Relaxed point defects in Ag2BeSnS4 (I-4)

Each is one defect in a periodic cell, named by the atoms that it adds and removes. Nearby atoms may have rearranged, and its site needn't be the most stable one. Unless it was free, the lattice is the bulk crystal's, which may come from another functional.

One S vacancy (Ag16Be8S31Sn8), relaxed in HSE06+D3(BJ):
63
Lattice="-11.3348 0 0 0 -11.3348 0 5.6674 5.6674 10.1412" pbc="T T T"
Be -2.818 -2.791 0.031
S -9.698 -9.795 1.092
S -4.057 -9.72 1.118
S -9.58 -4.17 1.103
S -7.281 -7.255 1.165
S -1.657 -7.19 1.159
S -3.996 -4.145 1.15
S -7.294 -1.519 1.152
S -1.638 -1.563 1.255
Ag 0.046 -8.444 2.514
Ag 0.118 -2.904 2.527
Ag -5.628 -2.831 2.529
Sn -8.506 0.03 2.494
Sn -2.891 0.052 2.496
Sn -8.467 -5.721 2.556
Sn -2.83 -5.657 2.575
Ag -5.678 -8.536 2.663
S -6.912 -4.509 3.906
S -4.435 -1.101 3.925
S -1.252 1.158 3.888
S -4.327 -6.865 3.993
S 1.36 -6.91 4.01
S -1.26 -4.491 3.956
S 1.393 -1.22 3.972
S -7.126 1.248 4.039
Be -0.249 -0.376 4.716
Ag -2.913 -2.841 5.045
Be -5.672 -5.689 5.099
Be 0.013 -5.716 5.103
Be -5.741 0.047 5.109
Ag -8.349 -2.89 5.18
Ag -2.726 2.855 5.219
Ag 2.45 2.521 5.424
S -6.893 -7.012 6.169
S 1.221 -4.389 6.214
S -1.216 -1.28 6.214
S -4.502 1.318 6.208
S -1.007 -7.034 6.307
S -4.518 -4.371 6.268
S -6.928 -1.163 6.339
Ag 2.386 0.429 7.377
Sn 0.423 2.619 7.427
Ag -2.78 -5.762 7.542
Sn -5.692 -2.774 7.622
Sn 0.03 -2.84 7.565
Sn -5.681 2.855 7.604
Ag 2.868 -5.729 7.654
Ag -2.825 0.112 7.66
S -1.562 -3.978 8.925
S 1.575 -1.553 8.858
S -1.386 1.732 8.887
S 4.105 -3.975 9.002
S -4.115 -1.611 8.993
S 4.07 1.667 8.953
S -4.127 4.006 9.006
S 1.549 4.032 9.081
Ag -0.04 -5.634 10.039
Be -2.824 -2.81 10.117
Be 2.821 -2.754 10.104
Ag -0.039 -0.003 10.11
Ag 5.628 0.06 10.123
Be -2.731 2.835 10.071
Ag 5.596 5.638 10.125
